Relaxed surfaces of Zr (P63/mmc)

Miller indices refer to the conventional cell with roughly a = 3.2 Å, c = 5.2 Å. A slab's termination, or an adsorbate's site, needn't be the most stable one. Unless it was free, the lattice is the bulk crystal's, which may come from another functional.

A (0001) slab (Zr12), relaxed in r2SCAN:
12
Lattice="3.2455 0 0 0 5.6214 0 0 0 27.8814" pbc="T T F"
Zr 0.012 1.875 7.627
Zr 1.634 4.682 7.629
Zr 1.634 0.935 10.044
Zr 0.012 3.745 10.048
Zr 0.012 1.873 12.684
Zr 1.634 4.684 12.682
Zr 1.634 0.936 15.242
Zr 0.012 3.747 15.24
Zr 0.012 1.874 17.878
Zr 1.634 4.684 17.876
Zr 1.634 0.933 20.296
Zr 0.012 3.745 20.295
